Relaxed point defects in Sm3Ga5O12 (Ia-3d)

Each is one defect in a periodic cell, named by the atoms that it adds and removes. Nearby atoms may have rearranged, and its site needn't be the most stable one. Unless it was free, the lattice is the bulk crystal's, which may come from another functional.

One O vacancy (Ga20O47Sm12, charge +2), loosely relaxed in r2SCAN:
79
Lattice="6.2139 6.2139 -6.2139 6.2139 6.2139 6.2139 6.2139 -6.2139 -6.2139" pbc="T T T"
O 12.044 0.684 -10.59
Ga 10.827 0.01 -9.392
Ga 15.512 3.093 -9.315
O 13.686 2.416 -8.96
O 9.699 1.295 -8.615
Ga 12.458 3.092 -7.752
O 8.595 3.847 -7.596
O 8.102 -0.329 -6.871
O 6.87 -4.378 -6.563
O 13.103 4.396 -6.6
Ga 12.369 -0.054 -6.457
O 11.86 1.828 -6.46
Ga 9.336 -1.538 -6.216
Sm 9.324 1.578 -6.216
Sm 15.514 4.655 -6.186
Ga 9.381 4.728 -6.129
O 6.919 1.875 -5.875
O 10.638 -0.312 -5.551
O 8.052 5.887 -5.575
O 14.265 6.593 -5.535
O 9.99 3.463 -4.972
O 8.666 -2.707 -4.947
O 14.778 2.677 -4.912
Sm 6.228 -3.091 -4.67
Ga 6.212 3.111 -4.67
Sm 12.411 3.309 -4.646
O 6.587 -0.661 -4.395
O 12.062 5.584 -4.368
O 8.961 1.246 -3.808
O 15.847 4.957 -3.788
O 9.683 7.467 -3.767
O 4.923 2.447 -3.486
O 7.48 3.76 -3.489
O 13.693 8.696 -3.442
Sm 4.707 0.05 -3.173
Sm 7.772 6.195 -3.167
Sm 10.804 -0.061 -3.091
Ga 7.76 0.004 -3.128
Ga 9.318 3.077 -3.111
Ga 15.495 3.083 -3.09
Ga 10.869 6.221 -3.089
Sm 13.975 6.248 -3.094
O 11.228 2.349 -2.824
O 4.975 -2.464 -2.72
O 13.676 3.784 -2.726
O 9.696 4.929 -2.47
O 8.953 -1.244 -2.437
O 2.738 1.13 -2.337
O 5.813 5.508 -1.963
O 6.585 0.697 -1.879
O 12.065 6.886 -1.847
Sm 6.215 3.091 -1.576
Ga 12.422 3.058 -1.56
Sm 12.334 9.275 -1.542
O 8.662 2.746 -1.274
O 3.767 3.477 -1.267
O 9.945 8.957 -1.238
O 10.539 0.345 -0.679
O 8.026 6.558 -0.662
O 4.401 -0.331 -0.647
O 11.765 4.356 -0.395
Ga 6.232 0.049 -0.024
Ga 12.368 0.024 0.022
Sm 3.134 1.596 0.03
Ga 9.304 1.551 -0.014
Sm 9.342 4.664 -0.027
Ga 12.444 6.206 -0.02
Ga 9.281 7.755 0.017
O 5.575 1.886 0.359
O 6.842 4.436 0.374
O 11.744 10.583 0.363
O 10.588 6.59 0.634
O 10.009 2.729 1.229
Ga 6.223 3.135 1.56
O 9.009 4.933 2.384
O 4.931 3.77 2.739
Ga 9.373 3.085 3.045
Ga 8.139 5.672 3.801
O 6.447 5.569 4.339

One O vacancy (Ga20O47Sm12), loosely relaxed in r2SCAN:
79
Lattice="6.2139 6.2139 -6.2139 6.2139 6.2139 6.2139 6.2139 -6.2139 -6.2139" pbc="T T T"
O 12.07 0.659 -10.583
Ga 10.876 0 -9.331
O 13.684 2.427 -8.947
O 9.703 1.263 -8.636
Ga 12.437 3.089 -7.747
O 8.659 3.453 -7.459
O 8.09 -0.355 -6.852
O 6.877 -4.357 -6.557
O 13.092 4.385 -6.59
O 11.828 1.837 -6.483
Ga 9.347 -1.551 -6.193
Ga 6.219 0.002 -6.203
Sm 9.332 1.557 -6.195
Ga 9.312 4.666 -6.222
Sm 15.539 4.662 -6.205
O 6.893 1.852 -5.85
O 10.629 -0.358 -5.51
O 8.059 5.848 -5.545
O 14.274 6.581 -5.544
O 14.833 2.747 -4.964
O 9.991 3.483 -4.956
O 8.664 -2.745 -4.949
Ga 6.21 3.102 -4.663
Sm 6.209 -3.105 -4.646
Sm 12.419 3.221 -4.646
O 6.557 -0.672 -4.358
O 12.072 5.563 -4.367
O 8.96 1.248 -3.773
O 15.892 4.955 -3.773
O 9.682 7.461 -3.771
O 4.946 2.443 -3.478
O 7.472 3.765 -3.47
O 13.691 8.651 -3.472
Sm 4.602 -0.001 -3.097
Ga 7.751 -0.001 -3.11
Sm 10.871 -0.037 -3.069
Ga 9.324 3.092 -3.108
Ga 15.521 3.097 -3.103
Sm 7.773 6.194 -3.126
Ga 10.88 6.219 -3.095
Sm 13.996 6.235 -3.089
Ga 9.322 9.303 -3.104
O 11.204 2.398 -2.774
O 4.955 -2.458 -2.711
O 13.678 3.803 -2.73
O 2.715 1.265 -2.469
O 8.959 -1.255 -2.443
O 9.702 4.94 -2.447
O 6.569 0.678 -1.854
O 5.852 5.551 -1.854
O 12.077 6.878 -1.842
Sm 6.211 3.092 -1.566
Ga 12.432 3.092 -1.55
Sm 12.449 9.347 -1.551
O 8.671 2.741 -1.26
O 3.78 3.48 -1.252
O 9.985 8.962 -1.252
O 4.357 -0.354 -0.661
O 10.571 0.36 -0.666
O 8.069 6.566 -0.667
O 11.765 4.358 -0.363
Ga 6.212 0.023 -0.014
Sm 3.082 1.551 -0.027
Ga 9.321 1.553 0.006
Sm 9.337 4.656 0.014
Ga 6.237 6.183 -0.016
Ga 9.317 7.77 0.003
O 6.885 4.346 0.347
O 5.541 1.855 0.361
O 11.758 10.578 0.365
O 10.579 6.583 0.66
O 9.998 2.735 1.265
Ga 6.216 3.102 1.555
O 8.958 4.961 2.426
O 4.956 3.761 2.747
Ga 7.63 6.328 2.852
Ga 9.315 3.131 3.11
O 6.577 5.556 4.347
Ga 6.224 6.211 6.187

One O vacancy (Ga20O47Sm12, charge +1, atomic moments summing to 0.6 μB), loosely relaxed in r2SCAN:
79
Lattice="6.2139 6.2139 -6.2139 6.2139 6.2139 6.2139 6.2139 -6.2139 -6.2139" pbc="T T T"
O 12.07 0.674 -10.599
Ga 10.857 0.004 -9.387
Ga 9.326 3.107 -9.308
O 13.685 2.417 -8.948
O 9.712 1.255 -8.634
Ga 12.445 3.084 -7.747
O 8.653 3.462 -7.461
O 8.091 -0.348 -6.845
O 6.885 -4.363 -6.569
O 13.092 4.392 -6.599
O 11.849 1.823 -6.466
Ga 9.347 -1.543 -6.194
Ga 6.215 -0.005 -6.202
Sm 9.318 1.568 -6.195
Ga 9.32 4.673 -6.227
Sm 15.529 4.655 -6.2
O 6.887 1.843 -5.84
O 8.061 5.856 -5.56
O 10.655 -0.345 -5.523
O 14.275 6.584 -5.545
O 9.994 3.491 -4.957
O 8.67 -2.728 -4.939
O 14.796 2.712 -4.942
Sm 6.214 -3.105 -4.653
Ga 6.21 3.107 -4.663
Sm 12.402 3.28 -4.647
O 6.561 -0.672 -4.355
O 12.071 5.584 -4.367
O 8.966 1.244 -3.78
O 15.876 4.953 -3.801
O 9.686 7.463 -3.77
O 4.941 2.45 -3.476
O 7.483 3.759 -3.478
O 13.689 8.664 -3.47
Sm 7.782 6.185 -3.159
Sm 10.832 -0.052 -3.067
Sm 4.644 0.004 -3.102
Ga 7.757 0.001 -3.113
Ga 9.328 3.09 -3.113
Ga 15.519 3.115 -3.102
Ga 10.879 6.223 -3.087
Sm 13.995 6.243 -3.086
Ga 9.316 9.302 -3.095
O 11.224 2.371 -2.794
O 4.959 -2.462 -2.709
O 13.674 3.811 -2.733
O 8.958 -1.25 -2.433
O 2.734 1.274 -2.433
O 9.705 4.939 -2.444
O 6.577 0.686 -1.859
O 5.836 5.517 -1.936
O 12.077 6.879 -1.837
Sm 6.217 3.087 -1.574
Ga 12.432 3.089 -1.553
Sm 12.432 9.305 -1.541
O 8.673 2.742 -1.264
O 3.78 3.488 -1.254
O 9.972 8.953 -1.243
O 4.365 -0.344 -0.666
O 10.57 0.353 -0.67
O 8.037 6.557 -0.651
O 11.76 4.355 -0.368
Ga 6.174 6.157 -0.183
Ga 6.218 0.034 -0.015
Ga 12.427 0.008 -0.007
Sm 3.104 1.57 0.003
Ga 9.322 1.554 0.006
Sm 9.335 4.655 0.005
Ga 9.298 7.761 0.01
O 5.553 1.869 0.358
O 6.86 4.397 0.366
O 11.766 10.582 0.355
O 10.568 6.577 0.662
O 9.99 2.742 1.268
Ga 6.212 3.118 1.558
O 8.962 4.961 2.451
O 4.951 3.766 2.759
Ga 7.754 6.236 3.086
O 6.564 5.551 4.345

One O vacancy (Ga20O47Sm12, charge +2), relaxed in HSE06:
79
Lattice="6.2139 6.2139 -6.2139 6.2139 6.2139 6.2139 6.2139 -6.2139 -6.2139" pbc="T T T"
O 12.051 0.678 -10.588
Ga 10.83 0.019 -9.39
Ga 15.513 3.091 -9.314
O 13.683 2.419 -8.967
O 9.69 1.293 -8.615
Ga 12.461 3.091 -7.753
O 8.595 3.848 -7.596
O 8.109 -0.327 -6.865
O 6.861 -4.37 -6.561
O 13.104 4.388 -6.594
O 11.875 1.83 -6.456
Ga 9.339 -1.539 -6.211
Sm 9.335 1.567 -6.199
Sm 15.513 4.654 -6.18
Ga 9.374 4.724 -6.133
O 6.921 1.88 -5.884
O 8.061 5.895 -5.567
O 10.64 -0.309 -5.548
O 14.268 6.587 -5.543
O 8.67 -2.717 -4.954
O 9.985 3.458 -4.98
O 14.785 2.688 -4.913
Sm 6.225 -3.096 -4.673
Ga 6.214 3.112 -4.676
Sm 12.404 3.318 -4.651
O 6.576 -0.66 -4.389
O 12.072 5.58 -4.354
O 8.963 1.24 -3.797
O 15.845 4.978 -3.789
O 9.681 7.46 -3.765
O 4.93 2.447 -3.484
O 7.47 3.755 -3.482
O 13.683 8.698 -3.442
Sm 4.701 0.05 -3.174
Sm 7.776 6.197 -3.173
Sm 10.786 -0.065 -3.071
Ga 7.752 0.006 -3.129
Ga 9.315 3.078 -3.108
Ga 15.5 3.094 -3.093
Ga 10.868 6.221 -3.087
Sm 13.978 6.256 -3.093
O 11.238 2.347 -2.835
O 4.987 -2.478 -2.732
O 13.672 3.779 -2.739
O 9.688 4.937 -2.471
O 8.949 -1.235 -2.439
O 2.751 1.114 -2.323
O 5.822 5.515 -1.971
O 6.572 0.697 -1.888
O 12.071 6.885 -1.852
Sm 6.211 3.089 -1.576
Ga 12.424 3.057 -1.568
Sm 12.335 9.279 -1.546
O 8.661 2.752 -1.267
O 3.762 3.473 -1.263
O 9.946 8.966 -1.229
O 10.532 0.337 -0.674
O 8.037 6.552 -0.654
O 4.401 -0.331 -0.627
O 11.766 4.347 -0.392
Ga 6.158 6.157 -0.255
Ga 12.369 0.025 0.02
Ga 6.232 0.05 -0.025
Sm 3.138 1.59 0.026
Ga 9.302 1.55 -0.017
Sm 9.341 4.665 -0.019
Ga 12.441 6.202 -0.021
Ga 9.28 7.76 0.021
O 5.579 1.894 0.354
O 6.835 4.427 0.361
O 11.747 10.576 0.353
O 10.579 6.584 0.634
O 10.002 2.731 1.22
Ga 6.219 3.141 1.56
O 9.018 4.934 2.394
O 4.934 3.773 2.747
Ga 9.376 3.083 3.039
Ga 8.129 5.677 3.789
O 6.444 5.576 4.32

One O vacancy (Ga20O47Sm12, charge +1, atomic moments summing to 0.5 μB), relaxed in HSE06:
79
Lattice="6.2139 6.2139 -6.2139 6.2139 6.2139 6.2139 6.2139 -6.2139 -6.2139" pbc="T T T"
O 12.073 0.669 -10.594
Ga 10.856 0.005 -9.384
Ga 9.327 3.106 -9.31
O 13.677 2.423 -8.958
O 9.7 1.247 -8.64
Ga 12.447 3.085 -7.747
O 8.658 3.456 -7.453
O 8.102 -0.342 -6.841
O 6.884 -4.357 -6.566
O 13.088 4.386 -6.591
O 11.858 1.83 -6.462
Ga 9.349 -1.543 -6.193
Ga 6.215 -0.006 -6.207
Sm 9.32 1.568 -6.187
Ga 9.322 4.674 -6.226
Sm 15.528 4.652 -6.196
O 6.883 1.851 -5.85
O 8.07 5.863 -5.561
O 10.651 -0.339 -5.524
O 14.282 6.575 -5.548
O 9.993 3.487 -4.961
O 8.675 -2.735 -4.947
O 14.802 2.723 -4.947
Sm 6.211 -3.105 -4.655
Ga 6.211 3.107 -4.664
Sm 12.4 3.287 -4.649
O 6.554 -0.67 -4.354
O 12.074 5.581 -4.36
O 8.97 1.237 -3.773
O 15.871 4.96 -3.796
O 9.68 7.457 -3.769
O 4.952 2.453 -3.47
O 7.476 3.757 -3.473
O 13.68 8.669 -3.462
Sm 7.783 6.186 -3.163
Sm 10.825 -0.054 -3.057
Sm 4.652 0.003 -3.106
Ga 7.75 0.002 -3.115
Ga 9.326 3.091 -3.109
Ga 15.522 3.113 -3.101
Ga 10.877 6.224 -3.088
Sm 13.993 6.243 -3.087
Ga 9.315 9.301 -3.095
O 11.231 2.372 -2.803
O 4.968 -2.47 -2.718
O 13.668 3.806 -2.743
O 8.959 -1.239 -2.438
O 2.747 1.263 -2.433
O 9.697 4.949 -2.448
O 6.569 0.685 -1.866
O 5.843 5.521 -1.943
O 12.084 6.877 -1.848
Sm 6.216 3.082 -1.57
Ga 12.433 3.086 -1.559
Sm 12.428 9.306 -1.544
O 8.676 2.748 -1.255
O 3.777 3.483 -1.246
O 9.963 8.959 -1.235
O 4.361 -0.34 -0.663
O 10.561 0.347 -0.666
O 8.042 6.549 -0.646
O 11.765 4.346 -0.367
Ga 6.172 6.157 -0.194
Ga 6.221 0.037 -0.015
Ga 12.426 0.008 -0.005
Sm 3.109 1.569 0
Ga 9.32 1.553 0.007
Sm 9.335 4.658 0.005
Ga 9.292 7.762 0.013
O 11.768 10.573 0.35
O 5.559 1.876 0.357
O 6.854 4.391 0.355
O 10.56 6.571 0.655
O 9.985 2.749 1.258
Ga 6.211 3.125 1.56
O 8.973 4.968 2.457
O 4.955 3.768 2.767
Ga 7.765 6.226 3.106
O 6.553 5.557 4.339

One O vacancy (Ga20O47Sm12), loosely relaxed in HSE06:
79
Lattice="6.2139 6.2139 -6.2139 6.2139 6.2139 6.2139 6.2139 -6.2139 -6.2139" pbc="T T T"
O 12.076 0.655 -10.58
Ga 10.876 0 -9.335
O 13.675 2.432 -8.953
O 9.696 1.252 -8.639
Ga 12.439 3.089 -7.743
O 8.663 3.45 -7.453
O 8.099 -0.35 -6.846
O 6.876 -4.352 -6.559
O 13.089 4.379 -6.582
O 11.837 1.842 -6.472
Ga 9.351 -1.548 -6.189
Ga 6.217 0 -6.205
Sm 9.331 1.56 -6.196
Ga 9.314 4.668 -6.224
Sm 15.537 4.664 -6.205
O 6.886 1.858 -5.857
O 10.627 -0.348 -5.508
O 8.069 5.856 -5.55
O 14.284 6.575 -5.546
O 8.669 -2.75 -4.956
O 14.837 2.755 -4.969
O 9.99 3.479 -4.963
Ga 6.211 3.102 -4.663
Sm 12.421 3.237 -4.65
Sm 6.209 -3.109 -4.649
O 6.552 -0.667 -4.351
O 12.077 5.567 -4.356
O 8.962 1.244 -3.77
O 15.887 4.96 -3.771
O 9.675 7.457 -3.767
O 4.957 2.446 -3.47
O 7.465 3.762 -3.465
O 13.685 8.655 -3.463
Ga 3.104 -3.085 -3.105
Sm 4.599 -0.002 -3.096
Ga 7.751 0 -3.108
Sm 10.85 -0.046 -3.053
Ga 9.324 3.094 -3.107
Sm 7.77 6.196 -3.129
Ga 10.877 6.222 -3.094
Sm 14.001 6.237 -3.091
Ga 9.321 9.306 -3.101
O 11.212 2.397 -2.791
O 4.967 -2.464 -2.717
O 13.672 3.799 -2.742
O 2.723 1.257 -2.474
O 8.959 -1.248 -2.442
O 9.693 4.95 -2.45
O 6.562 0.675 -1.86
O 5.858 5.551 -1.868
O 12.084 6.873 -1.851
Sm 6.21 3.094 -1.562
Ga 12.432 3.089 -1.56
Sm 12.449 9.351 -1.554
O 8.674 2.748 -1.253
O 3.777 3.477 -1.243
O 9.98 8.966 -1.243
O 4.353 -0.347 -0.657
O 10.565 0.355 -0.66
O 8.076 6.557 -0.664
O 11.769 4.347 -0.364
Ga 6.216 0.023 -0.011
Sm 3.086 1.554 -0.032
Ga 9.322 1.554 0.006
Sm 9.336 4.655 0.019
Ga 6.236 6.176 -0.032
Ga 9.313 7.77 0.005
O 6.88 4.339 0.344
O 5.548 1.861 0.359
O 11.759 10.567 0.359
O 10.57 6.578 0.656
O 9.996 2.742 1.256
Ga 6.216 3.103 1.559
O 8.966 4.966 2.433
O 4.963 3.759 2.755
Ga 7.63 6.322 2.856
Ga 9.31 9.308 3.113
O 6.559 5.558 4.34
Ga 6.225 6.208 6.186
